Relaxed point defects in Rb2Na3AlO4 (C2)

Each is one defect in a periodic cell, named by the atoms that it adds and removes. Nearby atoms may have rearranged, and its site needn't be the most stable one. Unless it was free, the lattice is the bulk crystal's, which may come from another functional.

One interstitial H atom (Al5HNa15O20Rb10, charge +1), loosely relaxed in r2SCAN:
51
Lattice="6.9247 -4.9699 4.9104 -6.9247 -4.9699 -4.9104 9.6964 0 -4.7357" pbc="T T T"
Na 4.536 -4.794 -7.225
O 2.705 -3.995 -6.228
O -2.213 -6.084 -5.337
O 4.461 -6.043 -5.287
O 7.688 -1.12 -5.295
Al -3.613 -5.07 -4.871
Na 6.371 -7.229 -4.814
Al 3.037 -5.054 -4.804
Rb -0.283 -3.703 -4.845
Na 2.994 -2.255 -4.763
Rb 6.344 -3.769 -4.682
Na 9.66 -2.198 -4.72
O 1.65 -6.087 -4.328
O 4.939 -1.169 -4.276
O 8.327 -6.068 -4.192
O 6.639 -8.96 -3.441
O -3.291 -4.01 -3.444
O 3.355 -4.018 -3.371
O 10.146 -4.07 -3.24
H 10.94 -4.299 -2.738
Rb -1.765 -6.19 -2.473
Na 4.836 -9.811 -2.372
Na 1.517 -7.605 -2.406
Na 8.135 -7.613 -2.351
Rb 4.872 -6.244 -2.379
Na 1.533 -4.836 -2.401
Na -1.776 -2.64 -2.417
Na 4.825 -2.621 -2.365
Rb 1.496 -1.259 -2.397
Na 8.172 -4.862 -2.262
Na 11.599 -2.38 -2.251
Rb 8.063 -1.179 -2.318
Rb 11.587 -6.682 -2.249
O 2.991 -8.992 -1.383
O 12.748 -4.107 -1.377
O -0.283 -3.989 -1.301
O 6.344 -3.989 -1.347
O 1.424 -6.125 -0.45
O 8.038 -6.071 -0.37
Rb -0.043 -8.758 -0.094
Na 3.359 -7.234 0.001
Al 0.029 -5.164 -0.022
Rb 3.373 -3.731 -0.033
Al 6.629 -5.058 0.085
Al 13.197 -5.092 0.094
Na 6.646 -2.245 0.071
Rb 9.985 -3.726 0.183
O 5.236 -6.091 0.535
O 1.903 -1.118 0.527
O 6.884 -3.987 1.516
Na 5.009 -4.842 2.427

One interstitial H atom (Al5HNa15O20Rb10, charge -1), loosely relaxed in r2SCAN:
51
Lattice="6.9247 -4.9699 4.9104 -6.9247 -4.9699 -4.9104 9.6964 0 -4.7357" pbc="T T T"
Na 4.551 -4.929 -7.224
O 2.709 -4.051 -6.212
O -2.222 -6.038 -5.37
O 4.364 -6.19 -5.301
O 7.745 -1.108 -5.228
Na 6.429 -7.364 -5.115
Rb -0.239 -3.681 -5.006
Al -3.599 -5 -4.862
Rb 6.344 -3.828 -4.878
Al 3.013 -5.138 -4.805
Na 3.061 -2.335 -4.757
Al 9.72 -4.959 -4.703
Na 9.679 -2.138 -4.648
O 1.554 -6.069 -4.306
O 8.299 -6.011 -4.329
O 5.015 -1.365 -4.065
O 6.635 -8.999 -3.374
O 3.408 -4.114 -3.386
O -3.296 -3.952 -3.416
O 9.939 -3.939 -3.25
Rb -1.311 -5.8 -2.664
Na 8.207 -7.651 -2.464
Na 1.608 -7.612 -2.489
Rb 4.997 -6.351 -2.462
Na 4.809 -9.84 -2.359
Na 1.598 -4.819 -2.355
Na -1.744 -2.492 -2.416
Rb 1.606 -1.309 -2.384
Rb 11.311 -6.426 -2.311
Na 8.132 -4.865 -2.346
Na 4.876 -2.743 -2.325
Na 11.633 -2.708 -2.332
Rb 8.097 -1.347 -2.293
O 3.073 -8.872 -1.365
O 6.36 -4.042 -1.295
O -0.132 -3.799 -1.349
O 12.513 -4.393 -1.146
O 8.051 -6.166 -0.455
O 1.395 -6.02 -0.434
Rb -0.03 -8.688 -0.244
Rb 9.991 -3.797 -0.008
Rb 3.302 -3.66 -0.038
Na 3.334 -7.143 0.057
Al 6.685 -5.125 0.103
Na 6.556 -2.345 0.147
Al 13.191 -5.228 0.218
O 1.858 -0.978 0.418
O 5.269 -6.104 0.559
O 7.074 -4.121 1.529
H 4.147 -2.661 2.298
Na 4.908 -4.679 2.452

One interstitial H atom (Al5HNa15O20Rb10, atomic moments summing to 0.5 μB), relaxed in r2SCAN:
51
Lattice="6.9247 -4.9699 4.9104 -6.9247 -4.9699 -4.9104 9.6964 0 -4.7357" pbc="T T T"
Na 4.596 -4.839 -7.213
O 2.743 -4.022 -6.25
O 4.412 -6.13 -5.3
O 7.731 -1.084 -5.307
Al -3.606 -5.022 -4.886
Rb -0.243 -3.711 -4.923
Na 6.412 -7.178 -4.805
Al 3.038 -5.086 -4.825
Rb 6.371 -3.778 -4.812
Na 3.056 -2.295 -4.807
O 1.608 -6.067 -4.351
O 8.327 -6.026 -4.303
O 4.978 -1.217 -4.205
O -3.294 -3.962 -3.46
O 6.682 -8.982 -3.38
O 3.388 -4.04 -3.409
O 9.995 -3.932 -3.33
Rb -1.528 -6.012 -2.587
Na -1.773 -2.599 -2.476
Na 4.839 -9.803 -2.358
Na 1.556 -7.581 -2.433
Na 8.193 -7.612 -2.389
Rb 4.861 -6.266 -2.391
Na 1.558 -4.814 -2.418
Na 8.193 -4.828 -2.379
Na 4.877 -2.668 -2.38
Na 11.43 -2.527 -2.375
Rb 1.636 -1.293 -2.438
Rb 11.337 -6.355 -2.339
Rb 8.191 -1.309 -2.325
H 13.287 -3.61 -1.654
O 3.051 -8.908 -1.39
O 6.375 -4.023 -1.386
O -0.218 -3.888 -1.426
O 12.597 -4.194 -1.178
O 8.087 -6.143 -0.517
O 1.416 -6.034 -0.483
O 4.693 -1.103 -0.477
Rb 0.032 -8.661 -0.065
Rb 3.301 -3.683 -0.057
Na 3.353 -7.169 0.026
Al 6.72 -5.11 0.009
Al 0.03 -4.988 -0.018
Na -0.017 -2.166 -0.034
Rb 9.939 -3.743 0.091
Na 6.62 -2.307 0.062
Al 13.261 -5.172 0.227
O 5.322 -6.111 0.507
O 1.874 -1.021 0.455
O 7.136 -4.087 1.417
Na 5.273 -4.863 2.403
